Relaxed point defects in BaMoO4 (I41/a)

Each is one defect in a periodic cell, named by the atoms that it adds and removes. Nearby atoms may have rearranged, and its site needn't be the most stable one. Unless it was free, the lattice is the bulk crystal's, which may come from another functional.

One interstitial Fe atom (Ba10FeMo10O40, charge +3, atomic moments summing to 4.8 μB), loosely relaxed in r2SCAN:
61
Lattice="8.4245 2.8082 -6.3792 -2.8082 8.4245 -6.3792 8.4245 2.8082 6.3792" pbc="T T T"
O 7.666 11.181 -10.142
O 4.507 10.662 -9.449
O 6.312 8.353 -8.916
Mo 5.473 9.698 -8.187
Ba 8.441 6.974 -7.913
O 6.626 10.645 -7.276
O 4.27 9.082 -7.079
O 6.861 4.91 -7.014
O 9.979 9.282 -6.934
O 10.015 6.366 -5.786
O 12.419 13.462 -5.777
O 4.252 6.311 -5.717
O 1.289 7.727 -5.722
O 6.833 7.695 -5.731
O 10.227 11.729 -5.435
Fe 11.209 10.089 -5.298
Ba 2.676 4.173 -4.803
Ba 8.452 4.276 -4.849
Mo 11.26 7.093 -4.816
Ba 2.889 9.853 -4.805
Ba 8.026 9.903 -4.819
Mo 5.567 6.95 -4.732
Mo -0.013 7.077 -4.724
Mo 11.475 12.787 -4.506
O 10.553 8.686 -4.127
O 12.154 11.064 -3.945
O 4.826 2.745 -3.789
O 6.297 5.635 -3.798
O 11.924 5.861 -3.784
O 6.069 11.206 -3.756
O 0.676 5.821 -3.67
O 4.883 8.192 -3.653
O 9.177 5.785 -2.722
O 13.308 8.247 -2.673
O 2.105 8.331 -2.673
O 3.459 5.702 -2.649
O 7.78 8.384 -2.643
O 9.158 11.348 -2.605
O 2.181 2.7 -2.531
Mo 2.787 7.026 -1.748
Mo 8.412 7.026 -1.705
Mo 2.863 1.389 -1.569
Ba 5.599 4.199 -1.612
Ba 11.242 4.26 -1.619
Mo 13.976 7.002 -1.591
Ba 11.183 9.734 -1.541
Ba 5.622 9.817 -1.517
O 7.102 6.315 -0.76
O 1.541 0.709 -0.601
O 4.156 2.092 -0.572
O 12.656 6.36 -0.595
O 9.681 7.634 -0.641
O 3.983 7.643 -0.503
O 4.085 4.998 0.545
O 7.043 3.707 0.645
O 9.859 4.616 0.671
O 7.136 9.142 0.673
Mo 8.438 4.17 1.623
Ba 6.002 6.871 1.604
O 7.991 5.565 2.606
O 6.222 2.841 3.869

One interstitial Co atom (Ba10CoMo10O40, charge +3), loosely relaxed in r2SCAN:
61
Lattice="8.4245 2.8082 -6.3792 -2.8082 8.4245 -6.3792 8.4245 2.8082 6.3792" pbc="T T T"
O 7.75 11.231 -10.173
O 6.268 8.441 -9.049
Mo 5.607 9.784 -8.111
Ba 8.358 6.926 -7.912
O 6.905 10.533 -7.18
O 6.893 4.769 -6.962
O 4.343 9.173 -7.039
O 9.967 9.009 -6.918
O 10.018 6.188 -5.835
O 6.887 7.597 -5.76
O 10.025 11.436 -5.813
O 4.286 6.258 -5.745
O 12.451 13.174 -5.746
O 1.401 7.636 -5.616
Co 11.075 9.71 -5.538
Ba 2.709 4.15 -4.774
Ba 8.404 4.145 -4.831
Mo 5.595 6.919 -4.759
Ba 2.892 9.88 -4.814
Ba 7.91 9.902 -4.773
Mo 11.223 12.382 -4.813
Mo 0.132 7.043 -4.556
Mo 10.894 7.012 -4.59
O 10.197 8.75 -4.122
O 11.951 10.844 -4.116
O 4.876 2.344 -3.798
O 6.331 5.633 -3.776
O 11.96 5.89 -3.798
O 4.997 8.272 -3.773
O 5.976 11.346 -3.732
O 0.941 5.982 -3.318
O 9.438 6.325 -3.162
O 7.63 2.582 -2.762
O 3.607 5.746 -2.717
O 2.126 8.335 -2.665
O 9.065 11.339 -2.644
O 2.178 2.732 -2.512
O 13.3 8.278 -2.5
O 7.719 8.567 -2.388
Mo 2.675 6.911 -1.82
Mo 8.537 7.152 -1.78
Ba 5.581 4.093 -1.661
Mo 2.813 1.367 -1.58
Ba 11.272 4.226 -1.618
Ba 11.215 9.884 -1.561
Mo 13.944 6.958 -1.51
Ba 5.523 9.838 -1.531
O 7.393 6.139 -0.929
O 9.806 7.663 -0.685
O 1.496 0.653 -0.625
O 4.16 1.984 -0.598
O 3.846 7.56 -0.561
O 12.695 6.218 -0.469
O 9.839 4.646 0.625
O 6.96 3.808 0.653
O 3.668 5.313 0.883
O 7.383 8.964 0.863
Ba 5.857 6.843 1.549
Mo 8.399 4.269 1.581
O 7.999 5.721 2.501
O 6.148 2.841 3.87

One interstitial Co atom (Ba10CoMo10O40, charge +1, atomic moments summing to 2 μB), loosely relaxed in r2SCAN:
61
Lattice="8.4245 2.8082 -6.3792 -2.8082 8.4245 -6.3792 8.4245 2.8082 6.3792" pbc="T T T"
O 7.767 11.179 -10.173
O 6.321 8.522 -8.934
Mo 5.599 9.831 -7.992
Ba 8.431 7.005 -7.94
O 6.91 4.877 -6.983
O 4.294 9.164 -7
O 6.864 10.57 -6.999
O 9.934 9.109 -6.95
O 4.277 6.326 -5.757
O 9.955 6.346 -5.751
O 1.334 7.713 -5.756
O 6.881 7.66 -5.766
O 10.015 11.762 -5.821
O 12.513 13.327 -5.747
Co 11.206 9.882 -5.56
Ba 2.797 4.2 -4.771
Ba 8.429 4.217 -4.789
Mo 5.586 6.981 -4.766
Mo 0.029 7.056 -4.763
Mo 11.213 7.114 -4.802
Ba 2.819 9.843 -4.776
Ba 8.17 9.828 -4.755
Mo 11.263 12.553 -4.797
O 10.5 8.558 -3.97
O 11.996 11.135 -3.938
O 4.9 2.529 -3.768
O 0.69 5.749 -3.762
O 6.271 5.667 -3.797
O 11.928 5.897 -3.762
O 4.935 8.295 -3.767
O 6.219 11.322 -3.758
O 7.7 2.653 -2.654
O 2.151 2.713 -2.566
O 3.531 5.715 -2.582
O 9.142 5.762 -2.639
O 2.092 8.321 -2.596
O 7.726 8.323 -2.553
O 13.347 8.317 -2.575
O 9.107 11.33 -2.584
Mo 2.828 1.405 -1.586
Ba 5.617 4.179 -1.6
Ba 11.236 4.236 -1.595
Mo 2.808 7.023 -1.646
Mo 8.438 7.014 -1.602
Mo 14.02 7.014 -1.58
Ba 5.613 9.845 -1.557
Ba 11.23 9.83 -1.588
O 1.517 0.739 -0.602
O 4.116 2.098 -0.58
O 7.168 6.281 -0.612
O 12.739 6.313 -0.568
O 9.748 7.681 -0.617
O 4.1 7.757 -0.568
O 7.086 3.586 0.636
O 9.766 4.836 0.637
O 4.052 5.051 0.557
O 7.16 9.179 0.618
Mo 8.424 4.214 1.609
Ba 5.852 7.013 1.627
O 7.819 5.533 2.616
O 6.27 2.901 3.814

One interstitial Co atom (Ba10CoMo10O40, charge -1), loosely relaxed in r2SCAN:
61
Lattice="8.4245 2.8082 -6.3792 -2.8082 8.4245 -6.3792 8.4245 2.8082 6.3792" pbc="T T T"
O 7.63 11.125 -10.173
O 6.321 8.551 -8.957
Ba 8.421 6.977 -8.013
Mo 5.57 9.809 -7.957
O 9.681 9.159 -7.126
O 6.907 4.772 -6.963
O 6.851 10.545 -6.986
O 4.376 9.063 -6.885
Co 11.564 11.564 -6.452
O 6.965 7.649 -5.843
O 1.288 7.763 -5.77
O 4.338 6.308 -5.717
O 9.933 6.353 -5.737
O 9.974 11.834 -5.481
O 12.824 12.795 -5.529
Mo 0.013 7.057 -4.756
Mo 5.652 7.074 -4.803
Ba 8.416 9.792 -4.81
Ba 2.823 9.859 -4.81
Ba 2.832 4.221 -4.747
Ba 8.339 4.167 -4.729
Mo 11.228 7.04 -4.748
Mo 11.321 12.616 -4.445
O 5.103 3.026 -3.98
O 5.035 8.467 -3.921
O 6.306 11.394 -3.852
O 0.65 5.691 -3.828
O 11.933 5.745 -3.764
O 6.355 5.865 -3.724
O 10.537 8.323 -3.742
O 11.917 11.444 -3.254
O 1.881 8.184 -2.925
O 2.152 2.691 -2.586
O 9.103 5.674 -2.552
O 7.794 8.315 -2.561
O 13.425 8.388 -2.59
O 7.634 2.681 -2.539
O 3.425 5.633 -2.498
O 9.064 11.335 -2.516
Mo 2.59 7.068 -1.727
Ba 5.736 9.913 -1.661
Ba 11.279 4.156 -1.573
Ba 5.546 4.344 -1.59
Mo 8.434 6.993 -1.571
Mo 14.026 7.017 -1.643
Mo 2.809 1.428 -1.541
Ba 11.214 9.738 -1.477
O 4.253 7.809 -1.158
O 12.682 6.364 -0.7
O 4.134 2.14 -0.603
O 7.129 6.356 -0.56
O 9.736 7.656 -0.581
O 1.492 0.806 -0.536
O 7.116 3.545 0.553
O 9.726 4.929 0.552
O 7.214 9.172 0.56
O 4.083 4.968 0.656
Mo 8.412 4.251 1.528
Ba 5.52 7.2 1.552
O 7.722 5.544 2.517
O 6.291 2.914 3.748

One interstitial Co atom (Ba10CoMo10O40, atomic moments summing to 2.9 μB), loosely relaxed in r2SCAN:
61
Lattice="8.4245 2.8082 -6.3792 -2.8082 8.4245 -6.3792 8.4245 2.8082 6.3792" pbc="T T T"
O 7.757 11.153 -10.167
O 6.313 8.53 -8.925
Mo 5.592 9.834 -7.972
Ba 8.427 7.014 -7.929
O 6.912 4.894 -6.969
O 9.928 9.101 -6.994
O 4.28 9.16 -6.992
O 6.861 10.572 -6.982
O 4.275 6.323 -5.765
O 1.338 7.724 -5.76
O 6.848 7.7 -5.78
O 9.981 11.724 -5.759
O 9.884 6.335 -5.736
O 12.594 13.332 -5.737
Co 11.222 9.851 -5.624
Ba 2.818 4.185 -4.771
Ba 8.423 4.21 -4.775
Mo 0.044 7.048 -4.762
Mo 5.574 6.996 -4.771
Mo 11.201 7.065 -4.796
Ba 2.802 9.859 -4.772
Mo 11.271 12.604 -4.791
Ba 8.217 9.837 -4.749
O 10.51 8.561 -3.999
O 11.967 11.087 -4.005
O 4.866 2.618 -3.789
O 0.715 5.75 -3.757
O 6.286 5.699 -3.8
O 11.961 5.817 -3.782
O 4.909 8.296 -3.763
O 6.232 11.327 -3.76
O 2.115 2.705 -2.563
O 7.692 2.66 -2.624
O 3.541 5.706 -2.615
O 9.149 5.746 -2.608
O 2.08 8.334 -2.618
O 7.736 8.312 -2.551
O 13.359 8.315 -2.559
O 9.091 11.329 -2.555
Mo 2.808 7.02 -1.682
Mo 2.812 1.413 -1.575
Ba 5.588 4.198 -1.595
Ba 11.27 4.217 -1.575
Mo 8.449 7.011 -1.588
Mo 14.037 7.011 -1.571
Ba 11.234 9.836 -1.643
Ba 5.615 9.836 -1.544
O 1.51 0.735 -0.587
O 4.097 2.118 -0.574
O 7.172 6.287 -0.598
O 12.757 6.302 -0.568
O 4.116 7.748 -0.62
O 9.764 7.69 -0.616
O 7.091 3.577 0.634
O 9.749 4.855 0.633
O 4.065 5.086 0.6
O 7.195 9.153 0.609
Mo 8.421 4.215 1.612
Ba 5.815 7.019 1.632
O 7.802 5.527 2.621
O 6.306 2.91 3.818

One interstitial Co atom (Ba10CoMo10O40, charge +2, atomic moments summing to 2.9 μB), loosely relaxed in r2SCAN:
61
Lattice="8.4245 2.8082 -6.3792 -2.8082 8.4245 -6.3792 8.4245 2.8082 6.3792" pbc="T T T"
O 7.761 11.166 -10.17
O 6.318 8.462 -8.951
Ba 8.393 6.942 -7.953
Mo 5.577 9.782 -8.044
O 6.828 10.549 -7.055
O 6.89 4.816 -6.994
O 4.285 9.124 -7.032
O 9.926 9.122 -7
O 4.249 6.287 -5.751
O 9.944 6.353 -5.765
O 6.858 7.607 -5.778
O 1.309 7.681 -5.759
O 10.058 11.664 -5.74
O 12.48 13.323 -5.734
Co 11.118 10.002 -5.473
Ba 2.736 4.168 -4.801
Ba 8.444 4.209 -4.803
Mo 5.568 6.931 -4.768
Mo 0.012 7.032 -4.753
Mo 11.229 7.094 -4.847
Ba 2.829 9.819 -4.817
Ba 8.051 9.782 -4.771
Mo 11.268 12.601 -4.722
O 10.587 8.663 -4.108
O 12.015 11.185 -3.886
O 4.866 2.584 -3.76
O 6.266 5.621 -3.807
O 11.902 5.888 -3.783
O 4.935 8.246 -3.752
O 6.166 11.278 -3.753
O 0.694 5.753 -3.726
O 7.646 2.563 -2.743
O 3.518 5.694 -2.651
O 2.12 8.273 -2.653
O 2.138 2.696 -2.574
O 9.13 5.728 -2.635
O 7.738 8.302 -2.576
O 13.32 8.256 -2.584
O 9.11 11.323 -2.642
Mo 2.782 6.964 -1.716
Mo 2.821 1.376 -1.616
Ba 5.645 4.143 -1.617
Ba 11.217 4.209 -1.604
Mo 8.416 6.985 -1.61
Mo 13.991 6.956 -1.578
Ba 11.206 9.793 -1.574
Ba 5.606 9.81 -1.546
O 1.511 0.701 -0.633
O 4.107 2.063 -0.604
O 7.129 6.277 -0.625
O 12.717 6.254 -0.555
O 9.723 7.651 -0.626
O 3.998 7.644 -0.513
O 4.056 4.967 0.482
O 7.071 3.571 0.622
O 9.769 4.767 0.632
O 7.135 9.141 0.646
Mo 8.411 4.179 1.601
Ba 5.851 6.955 1.637
O 7.821 5.514 2.595
O 6.228 2.83 3.825

One interstitial Co atom (Ba10CoMo10O40, charge +4, atomic moments summing to 1 μB), loosely relaxed in r2SCAN:
61
Lattice="8.4245 2.8082 -6.3792 -2.8082 8.4245 -6.3792 8.4245 2.8082 6.3792" pbc="T T T"
O 7.768 11.27 -10.177
O 4.769 10.913 -9.215
O 6.289 8.404 -9.05
Mo 5.608 9.756 -8.142
Ba 8.357 6.892 -7.899
O 6.894 10.553 -7.238
O 6.879 4.768 -6.964
O 4.368 9.154 -7.043
O 9.99 9.038 -6.867
O 10.048 6.151 -5.834
O 6.916 7.592 -5.773
O 9.996 11.446 -5.8
O 12.415 13.126 -5.772
O 4.324 6.243 -5.742
O 1.447 7.618 -5.543
Co 11.058 9.614 -5.499
O 12.024 8.142 -5.384
Ba 8.37 4.071 -4.864
Ba 2.703 4.141 -4.778
Mo 5.631 6.916 -4.763
Ba 2.954 9.927 -4.846
Ba 7.848 9.929 -4.793
Mo 11.187 12.379 -4.807
Mo 10.785 6.909 -4.481
Mo 0.182 7.066 -4.474
O 10.133 8.716 -4.117
O 11.878 10.783 -4.146
O 4.852 2.384 -3.838
O 6.403 5.658 -3.76
O 12.005 5.871 -3.828
O 5.056 8.298 -3.804
O 1.012 6.076 -3.131
O 9.449 6.3 -3.133
O 3.672 5.803 -2.811
O 2.241 8.4 -2.692
O 9.076 11.353 -2.694
O 2.2 2.752 -2.497
O 13.275 8.281 -2.509
O 7.727 8.596 -2.378
Mo 2.658 6.897 -1.925
Mo 8.496 7.175 -1.753
Ba 5.582 4.084 -1.694
Mo 2.826 1.359 -1.6
Ba 11.307 4.22 -1.609
Ba 5.482 9.849 -1.571
Mo 13.921 6.97 -1.508
Ba 11.211 9.894 -1.534
O 7.328 6.215 -0.892
O 9.761 7.679 -0.668
O 1.513 0.627 -0.65
O 4.187 1.944 -0.619
O 3.784 7.442 -0.569
O 12.667 6.23 -0.471
O 9.836 4.636 0.587
O 6.923 3.904 0.651
O 7.475 8.934 0.97
Mo 8.391 4.318 1.556
Ba 5.861 6.845 1.553
O 8.065 5.8 2.457
O 8.732 2.96 2.625
O 6.124 2.852 3.878
